Relaxed structures from a DFT study of the Σ51 (117)[1-10] symmetric tilt grain boundary in fcc Rh

They can include metastable forms and reference structures, such as a clean host or a free molecule. Learned potentials proposed many of the starting structures, and made any amorphous part.

One form of the boundary (Rh46), relaxed in r2SCAN:
{"group": "Cmc2_1", "cell": {"a": 2.687, "b": 19.192, "c": 25.097}, "sites": [["Rh", "4a", 0, 0.0091, 0.2079], ["Rh", "4a", 0, 0.0151, 0.9617], ["Rh", "4a", 0, 0.0201, 0.606], ["Rh", "4a", 0, 0.0735, 0.2963], ["Rh", "4a", 0, 0.1118, 0.1281], ["Rh", "4a", 0, 0.1211, 0.4409], ["Rh", "4a", 0, 0.154, 0.9823], ["Rh", "4a", 0, 0.1628, 0.5917], ["Rh", "4a", 0, 0.172, 0.7378], ["Rh", "4a", 0, 0.1871, 0.837], ["Rh", "4a", 0, 0.2194, 0.2742], ["Rh", "4a", 0, 0.2488, 0.1614], ["Rh", "4a", 0, 0.2583, 0.419], ["Rh", "4a", 0, 0.2904, 0.0049], ["Rh", "4a", 0, 0.2971, 0.5694], ["Rh", "4a", 0, 0.3312, 0.8564], ["Rh", "4a", 0, 0.3664, 0.714], ["Rh", "4a", 0, 0.3985, 0.3976], ["Rh", "4a", 0, 0.3991, 0.1709], ["Rh", "4a", 0, 0.4258, 0.026], ["Rh", "4a", 0, 0.4336, 0.5443], ["Rh", "4a", 0, 0.438, 0.2879], ["Rh", "4a", 0, 0.4691, 0.8777]]}

One form of the boundary (Rh46), relaxed in r2SCAN:
{"group": "Cmc2_1", "cell": {"a": 2.687, "b": 19.192, "c": 25.076}, "sites": [["Rh", "4a", 0, 0.0286, 0.3705], ["Rh", "4a", 0, 0.0678, 0.0391], ["Rh", "4a", 0, 0.0713, 0.5213], ["Rh", "4a", 0, 0.0989, 0.668], ["Rh", "4a", 0, 0.1054, 0.8926], ["Rh", "4a", 0, 0.1347, 0.2077], ["Rh", "4a", 0, 0.1678, 0.3521], ["Rh", "4a", 0, 0.2062, 0.0651], ["Rh", "4a", 0, 0.2067, 0.5015], ["Rh", "4a", 0, 0.245, 0.9163], ["Rh", "4a", 0, 0.2482, 0.6572], ["Rh", "4a", 0, 0.2793, 0.7687], ["Rh", "4a", 0, 0.3058, 0.3341], ["Rh", "4a", 0, 0.3314, 0.2358], ["Rh", "4a", 0, 0.3407, 0.0879], ["Rh", "4a", 0, 0.3437, 0.4782], ["Rh", "4a", 0, 0.3822, 0.936], ["Rh", "4a", 0, 0.3856, 0.6222], ["Rh", "4a", 0, 0.42, 0.79], ["Rh", "4a", 0, 0.4412, 0.3016], ["Rh", "4a", 0, 0.4826, 0.1019], ["Rh", "4a", 0, 0.4826, 0.4559], ["Rh", "4a", 0, 0.4918, 0.7058]]}

One form of the boundary (Rh46), relaxed in r2SCAN:
{"group": "Cmc2_1", "cell": {"a": 2.687, "b": 19.192, "c": 24.924}, "sites": [["Rh", "4a", 0, 0.0044, 0.1497], ["Rh", "4a", 0, 0.0289, 0.3044], ["Rh", "4a", 0, 0.0659, 0.9759], ["Rh", "4a", 0, 0.07, 0.4595], ["Rh", "4a", 0, 0.1038, 0.8276], ["Rh", "4a", 0, 0.1082, 0.6003], ["Rh", "4a", 0, 0.1403, 0.1421], ["Rh", "4a", 0, 0.1666, 0.2881], ["Rh", "4a", 0, 0.2058, 0.9987], ["Rh", "4a", 0, 0.2062, 0.4359], ["Rh", "4a", 0, 0.2445, 0.8516], ["Rh", "4a", 0, 0.2489, 0.592], ["Rh", "4a", 0, 0.2787, 0.706], ["Rh", "4a", 0, 0.3067, 0.2702], ["Rh", "4a", 0, 0.3304, 0.1714], ["Rh", "4a", 0, 0.3392, 0.0213], ["Rh", "4a", 0, 0.3452, 0.4132], ["Rh", "4a", 0, 0.3827, 0.5569], ["Rh", "4a", 0, 0.3831, 0.8719], ["Rh", "4a", 0, 0.4205, 0.721], ["Rh", "4a", 0, 0.4408, 0.2342], ["Rh", "4a", 0, 0.4833, 0.3918], ["Rh", "4a", 0, 0.4856, 0.0468]]}

The cleaved cell (Rh46), relaxed in r2SCAN:
46
Lattice="2.6874 0 0 1.3437 9.5961 0 0 0 37.924" pbc="T T F"
Rh 1.343 4.152 7.03
Rh 1.343 1.544 7.509
Rh 2.687 8.525 8.003
Rh 2.687 5.893 8.424
Rh 2.687 3.211 9.052
Rh 2.687 0.567 9.546
Rh 1.343 7.538 10.043
Rh 1.343 4.928 10.58
Rh 1.343 2.266 11.152
Rh 2.687 9.271 11.673
Rh 2.687 6.626 12.177
Rh 2.687 3.998 12.713
Rh 2.687 1.349 13.332
Rh 1.343 8.324 13.755
Rh 1.343 5.649 14.324
Rh 1.343 3.089 14.843
Rh 1.343 0.274 15.509
Rh 2.687 7.342 15.771
Rh 2.687 4.77 16.626
Rh 2.687 2.082 16.819
Rh 1.343 6.905 17.889
Rh 1.343 9.516 18.068
Rh 1.343 3.247 18.601
Rh 2.687 5.339 19.466
Rh 2.687 8.075 19.847
Rh 1.343 1.133 20.186
Rh 1.343 3.707 21.072
Rh 1.343 6.386 21.504
Rh 1.343 9.027 21.937
Rh 2.687 1.985 22.489
Rh 2.687 4.689 23.114
Rh 2.687 7.339 23.59
Rh 1.343 0.328 24.104
Rh 1.343 2.96 24.623
Rh 1.343 5.643 25.215
Rh 1.343 8.263 25.747
Rh 2.687 1.281 26.224
Rh 2.687 3.904 26.769
Rh 2.687 6.561 27.344
Rh 2.687 9.167 27.879
Rh 1.343 2.193 28.353
Rh 1.343 4.841 28.872
Rh 1.343 7.522 29.506
Rh 2.687 0.556 29.91
Rh 2.687 3.167 30.399
Rh 2.687 5.773 30.894

The cleaved cell (Rh46), relaxed in r2SCAN:
46
Lattice="2.6874 0 0 1.3437 9.5961 0 0 0 37.924" pbc="T T F"
Rh 2.687 2.436 7.021
Rh 1.343 9.205 7.504
Rh 2.687 6.789 7.713
Rh 1.343 4.275 8.366
Rh 1.343 1.501 8.984
Rh 2.687 8.483 9.608
Rh 2.687 5.856 10.057
Rh 2.687 3.241 10.549
Rh 2.687 0.599 11.109
Rh 1.343 7.56 11.685
Rh 1.343 4.932 12.159
Rh 1.343 2.3 12.694
Rh 2.687 9.279 13.255
Rh 2.687 6.605 13.795
Rh 2.687 3.992 14.31
Rh 2.687 1.367 14.87
Rh 1.343 8.336 15.332
Rh 1.343 5.646 15.927
Rh 1.343 3.084 16.429
Rh 1.343 0.301 17.074
Rh 2.687 7.366 17.353
Rh 2.687 4.791 18.216
Rh 2.687 2.094 18.41
Rh 1.343 6.922 19.475
Rh 1.343 9.532 19.653
Rh 1.343 3.269 20.187
Rh 2.687 5.361 21.056
Rh 2.687 8.086 21.44
Rh 1.343 1.144 21.764
Rh 1.343 3.723 22.649
Rh 1.343 6.412 23.105
Rh 1.343 9.055 23.523
Rh 2.687 2.004 24.072
Rh 2.687 4.705 24.673
Rh 2.687 7.372 25.197
Rh 1.343 0.365 25.714
Rh 1.343 2.981 26.208
Rh 1.343 5.637 26.783
Rh 1.343 8.275 27.341
Rh 2.687 1.277 27.857
Rh 2.687 3.908 28.335
Rh 2.687 6.559 28.887
Rh 2.687 9.239 29.497
Rh 1.343 2.268 29.887
Rh 1.343 4.872 30.394
Rh 1.343 7.498 30.903
